Relaxed structures: Pnma Cr3C(001) on P63/mmc Hf(10-10)

1 cell of Cr3C(001) on 2 of Hf(10-10), with [100] along [0001]; the film is strained by −2.9% and −3.2% in the plane and +4.2% along its normal. The learned potential PET-MAD placed the film on the substrate, for up to three pairs of terminations. DFT then relaxed up to 6 Å on each side of the interface, with the rest of the substrate held and the rest of the film rigid, and the same atoms of each slab alone.

The interface (12 C, 36 Cr and 20 Hf atoms), relaxed in r2SCAN+rVV10:
68
Lattice="0 5.022 0 -6.3655 0 0 0 0 40.32" pbc="T T F"
Hf -3.2 3.772 7.182
Hf -0.017 3.772 7.182
Hf -4.789 1.257 8.073
Hf -1.606 1.257 8.073
Hf -4.784 3.771 9.852
Hf -1.601 3.771 9.852
Hf -3.191 1.257 10.797
Hf -0.008 1.257 10.797
Hf -3.183 3.767 12.623
Hf 0 3.767 12.623
Hf -4.774 1.256 13.542
Hf -1.591 1.256 13.542
Hf -4.785 3.763 15.407
Hf -1.578 3.763 15.407
Hf -3.182 1.314 16.243
Hf -6.364 1.207 16.29
Hf -3.178 3.837 18.122
Hf -6.361 3.706 18.308
Hf -4.795 1.196 18.989
Hf -1.563 1.197 18.989
C -3.177 0.134 20.203
Cr -4.439 3.686 20.645
Cr -1.913 3.687 20.644
Cr -6.36 2.341 20.877
Cr -6.359 4.78 21.221
Cr -4.389 1.1 21.667
Cr -1.962 1.099 21.669
C -3.175 2.711 21.986
C -6.355 1.372 22.597
Cr -5.132 2.985 23.027
Cr -1.217 2.981 23.032
Cr -3.175 4.391 23.081
Cr -5.137 0.472 23.907
Cr -1.209 0.471 23.904
Cr -3.179 1.945 23.892
C -6.356 3.921 24.342
C -3.168 0.21 24.908
Cr -6.346 2.192 25.342
Cr -4.399 3.68 25.36
Cr -1.946 3.669 25.351
Cr -4.382 1.157 26.212
Cr -1.948 1.193 26.192
Cr -0.006 4.729 26.191
C -3.184 2.731 26.671
C -6.33 1.418 27.224
Cr -5.133 2.993 27.68
Cr -1.204 2.952 27.701
Cr -3.138 4.44 27.701
Cr -3.167 1.924 28.513
Cr -5.139 0.457 28.561
Cr -1.183 0.463 28.563
C -6.345 3.925 29.047
C -3.162 0.217 29.537
Cr -6.34 2.206 30.05
Cr -4.371 3.668 30
Cr -1.949 3.671 30.007
Cr -4.371 1.163 30.863
Cr -1.951 1.163 30.865
Cr -6.34 4.716 30.948
C -3.163 2.757 31.342
C -6.343 1.482 31.92
Cr -5.048 2.972 32.331
Cr -1.276 2.972 32.333
Cr -3.163 4.51 32.335
Cr -5.033 0.456 33.061
Cr -1.294 0.452 33.056
Cr -3.166 1.859 33.142
C -6.343 4.093 33.136

The strained slab of Pnma Cr3C(001) alone (12 C and 36 Cr atoms), relaxed in r2SCAN+rVV10:
48
Lattice="0 5.022 0 -6.3655 0 0 0 0 25.6" pbc="T T F"
C -3.17 0.02 6.572
Cr -6.354 2.193 6.66
Cr -4.497 3.678 6.701
Cr -1.844 3.679 6.701
Cr -4.443 1.138 7.437
Cr -1.897 1.139 7.438
Cr -6.353 4.604 7.557
C -3.169 2.63 7.842
C -6.351 1.406 8.47
Cr -3.168 4.441 8.816
Cr -5.103 2.969 8.923
Cr -1.235 2.966 8.927
Cr -3.172 1.942 9.732
Cr -5.115 0.46 9.773
Cr -1.22 0.46 9.77
C -6.35 3.927 10.201
C -3.163 0.199 10.727
Cr -6.342 2.184 11.218
Cr -4.381 3.682 11.219
Cr -1.953 3.672 11.211
Cr -1.942 1.181 12.046
Cr 0 4.717 12.045
Cr -4.376 1.145 12.066
C -3.178 2.719 12.525
C -6.324 1.406 13.077
Cr -5.127 2.98 13.534
Cr -1.198 2.939 13.555
Cr -3.132 4.427 13.554
Cr -5.133 0.445 14.415
Cr -1.177 0.451 14.417
Cr -3.162 1.911 14.367
C -6.339 3.913 14.9
C -3.156 0.204 15.391
Cr -6.334 2.194 15.903
Cr -4.365 3.656 15.854
Cr -1.943 3.659 15.861
Cr -4.365 1.15 16.716
Cr -1.945 1.15 16.719
Cr -6.334 4.703 16.801
C -3.157 2.744 17.196
C -6.338 1.47 17.773
Cr -5.042 2.959 18.185
Cr -1.27 2.96 18.186
Cr -3.157 4.498 18.189
Cr -5.027 0.443 18.915
Cr -1.288 0.44 18.909
Cr -3.16 1.846 18.996
C -6.337 4.081 18.99

The interface (12 C, 36 Cr and 20 Hf atoms), relaxed in r2SCAN+rVV10:
68
Lattice="0 5.022 0 -6.3655 0 0 0 0 40.32" pbc="T T F"
Hf -3.2 3.772 7.093
Hf -0.017 3.772 7.093
Hf -4.789 1.257 7.983
Hf -1.606 1.257 7.983
Hf -4.784 3.771 9.762
Hf -1.601 3.771 9.762
Hf -3.191 1.257 10.707
Hf -0.008 1.257 10.707
Hf -3.183 3.767 12.534
Hf 0 3.767 12.534
Hf -4.774 1.256 13.453
Hf -1.591 1.256 13.453
Hf -4.79 3.773 15.285
Hf -1.566 3.773 15.285
Hf -3.179 1.214 16.177
Hf -6.362 1.331 16.244
Hf -3.171 3.64 18.045
Hf -6.353 3.856 18.094
Hf -4.673 1.212 19.035
Hf -1.67 1.212 19.035
C -3.17 4.586 19.927
C -6.353 0.424 20.385
Cr -5.07 3.943 20.633
Cr -1.268 3.943 20.632
Cr -3.17 2.691 20.86
Cr -3.168 0.148 21.668
Cr -5.129 1.467 21.729
Cr -1.207 1.468 21.728
C -6.351 3.076 21.993
C -3.166 1.854 22.696
Cr -4.419 3.383 23.101
Cr -1.917 3.385 23.099
Cr -6.351 4.791 23.087
Cr -6.353 2.329 23.924
Cr -4.39 0.867 23.984
Cr -1.945 0.867 23.987
C -3.167 4.321 24.392
C -6.345 0.602 24.949
Cr -3.158 2.594 25.424
Cr -5.124 4.07 25.416
Cr -1.206 4.081 25.423
Cr -3.182 0.097 26.251
Cr -1.192 1.547 26.272
Cr -5.123 1.583 26.252
C -6.36 3.121 26.731
C -3.14 1.808 27.284
Cr -1.943 3.382 27.741
Cr -4.38 3.342 27.761
Cr -6.314 4.83 27.761
Cr -4.371 0.857 28.613
Cr -1.938 0.853 28.612
Cr -6.343 2.316 28.582
C -3.155 4.312 29.077
C -6.34 0.626 29.625
Cr -3.148 2.589 30.079
Cr -5.131 4.064 30.078
Cr -1.174 4.063 30.076
Cr -3.153 0.104 30.921
Cr -5.107 1.561 30.97
Cr -1.2 1.569 30.976
C -6.338 3.152 31.438
C -3.142 1.85 31.966
Cr -4.39 3.405 32.351
Cr -1.924 3.462 32.361
Cr -6.31 4.889 32.483
Cr -4.356 0.652 33.086
Cr -1.882 0.725 33.105
Cr -6.337 2.254 33.206

The strained slab of Pnma Cr3C(001) alone (12 C and 36 Cr atoms), relaxed in r2SCAN+rVV10:
48
Lattice="0 5.022 0 -6.3655 0 0 0 0 26.88" pbc="T T F"
C -3.163 4.028 6.913
C -6.346 0.437 7.649
Cr -3.163 2.359 7.684
Cr -4.999 4.12 7.678
Cr -1.328 4.12 7.678
Cr -5.083 1.542 8.533
Cr -1.244 1.542 8.533
Cr -3.164 5.004 8.602
C -6.346 3.05 8.845
C -3.162 1.758 9.583
Cr -6.346 4.825 9.899
Cr -4.413 3.348 9.982
Cr -1.914 3.35 9.978
Cr -6.348 2.343 10.776
Cr -4.403 0.849 10.862
Cr -1.921 0.85 10.866
C -3.162 4.315 11.26
C -6.34 0.596 11.791
Cr -3.154 2.583 12.29
Cr -5.131 4.054 12.263
Cr -1.191 4.064 12.271
Cr -3.177 0.087 13.109
Cr -1.187 1.536 13.13
Cr -5.119 1.573 13.11
C -6.355 3.11 13.589
C -3.135 1.798 14.142
Cr -4.375 3.331 14.619
Cr -1.938 3.372 14.598
Cr -6.309 4.819 14.619
Cr -6.338 2.305 15.44
Cr -4.366 0.847 15.47
Cr -1.933 0.842 15.47
C -3.15 4.302 15.935
C -6.335 0.615 16.482
Cr -3.143 2.579 16.937
Cr -5.126 4.053 16.935
Cr -1.169 4.052 16.934
Cr -3.148 0.093 17.779
Cr -5.102 1.551 17.828
Cr -1.195 1.558 17.833
C -6.333 3.141 18.295
C -3.137 1.839 18.824
Cr -4.385 3.395 19.209
Cr -1.919 3.451 19.219
Cr -6.305 4.879 19.341
Cr -4.351 0.642 19.944
Cr -1.877 0.714 19.963
Cr -6.332 2.244 20.064

The interface (12 C, 36 Cr and 20 Hf atoms), relaxed in r2SCAN+rVV10:
68
Lattice="0 5.022 0 -6.3655 0 0 0 0 40.32" pbc="T T F"
Hf -3.2 3.772 6.758
Hf -0.017 3.772 6.758
Hf -4.789 1.257 7.648
Hf -1.606 1.257 7.648
Hf -4.784 3.771 9.428
Hf -1.601 3.771 9.428
Hf -3.191 1.257 10.372
Hf -0.008 1.257 10.372
Hf -3.183 3.767 12.199
Hf 0 3.767 12.199
Hf -4.774 1.256 13.118
Hf -1.591 1.256 13.118
Hf -4.754 3.753 14.948
Hf -1.591 3.759 14.975
Hf -6.353 1.247 15.834
Hf -3.187 1.234 15.91
Hf -6.311 3.755 17.612
Hf -3.148 3.766 17.895
Hf -1.553 1.186 18.608
Hf -4.746 1.285 18.666
Cr -0.98 3.66 20.148
Cr -5.057 3.986 20.238
Cr -2.965 2.553 20.45
Cr -3.04 4.973 20.747
Cr -0.996 1.166 21.288
Cr -4.858 1.356 21.327
C -6.159 2.865 21.613
C -2.909 1.577 22.166
Cr -4.155 3.225 22.607
Cr -1.702 3.208 22.566
Cr -6.124 4.61 22.638
Cr -4.146 0.694 23.497
Cr -1.716 0.7 23.518
Cr -6.134 2.17 23.524
C -2.918 4.136 23.922
C -6.107 0.419 24.488
Cr -2.922 2.416 24.931
Cr -4.88 3.888 24.947
Cr -0.977 3.898 24.951
Cr -4.891 1.408 25.787
Cr -0.96 1.372 25.807
Cr -2.949 4.944 25.786
C -6.127 2.946 26.266
C -2.908 1.633 26.818
Cr -4.147 3.167 27.296
Cr -1.71 3.208 27.275
Cr -6.081 4.655 27.295
Cr -4.145 0.657 28.117
Cr -1.711 0.695 28.135
Cr -6.085 2.143 28.115
C -2.918 4.143 28.637
C -6.107 0.434 29.136
Cr -2.918 2.412 29.638
Cr -4.877 3.894 29.581
Cr -0.966 3.894 29.571
Cr -4.877 1.365 30.456
Cr -0.964 1.366 30.459
Cr -2.919 4.944 30.536
C -6.107 2.955 30.849
C -2.922 1.668 31.555
Cr -4.199 3.179 31.884
Cr -1.645 3.178 31.882
Cr -6.104 4.674 31.91
Cr -6.104 2.225 32.687
Cr -4.253 0.622 32.777
Cr -1.587 0.622 32.776
C -2.921 4.289 32.76
C -6.103 0.593 33.576

The strained slab of Pnma Cr3C(001) alone (12 C and 36 Cr atoms), relaxed in r2SCAN+rVV10:
48
Lattice="0 5.022 0 -6.3655 0 0 0 0 26.88" pbc="T T F"
Cr -2.904 2.365 6.865
Cr -1.003 4.05 6.936
Cr -4.926 4.181 6.963
Cr -0.997 1.287 7.64
Cr -4.805 1.356 7.666
Cr -2.928 4.767 7.78
C -6.11 2.885 8.047
C -2.897 1.592 8.673
Cr -4.173 3.147 9.121
Cr -1.642 3.14 9.11
Cr -6.084 4.674 9.089
Cr -4.137 0.648 9.986
Cr -1.675 0.64 9.983
Cr -6.1 2.167 9.976
C -2.905 4.11 10.399
C -6.084 0.409 10.97
Cr -2.898 2.382 11.429
Cr -4.868 3.873 11.441
Cr -0.942 3.884 11.448
Cr -0.933 1.344 12.285
Cr -4.864 1.381 12.265
Cr -2.923 4.917 12.264
C -6.101 2.918 12.744
C -2.881 1.606 13.297
Cr -4.121 3.139 13.774
Cr -1.684 3.18 13.753
Cr -6.054 4.627 13.774
Cr -4.119 0.629 14.595
Cr -1.685 0.668 14.613
Cr -6.059 2.115 14.594
C -2.891 4.116 15.115
C -6.081 0.406 15.614
Cr -0.939 3.867 16.049
Cr -2.892 2.385 16.116
Cr -4.85 3.867 16.059
Cr -4.85 1.338 16.934
Cr -0.938 1.338 16.937
Cr -2.893 4.917 17.014
C -6.08 2.927 17.327
C -2.896 1.64 18.034
Cr -4.172 3.151 18.362
Cr -1.618 3.15 18.36
Cr -6.077 4.647 18.388
Cr -6.077 2.198 19.165
C -2.895 4.261 19.238
Cr -4.227 0.594 19.255
Cr -1.56 0.595 19.254
C -6.077 0.565 20.054
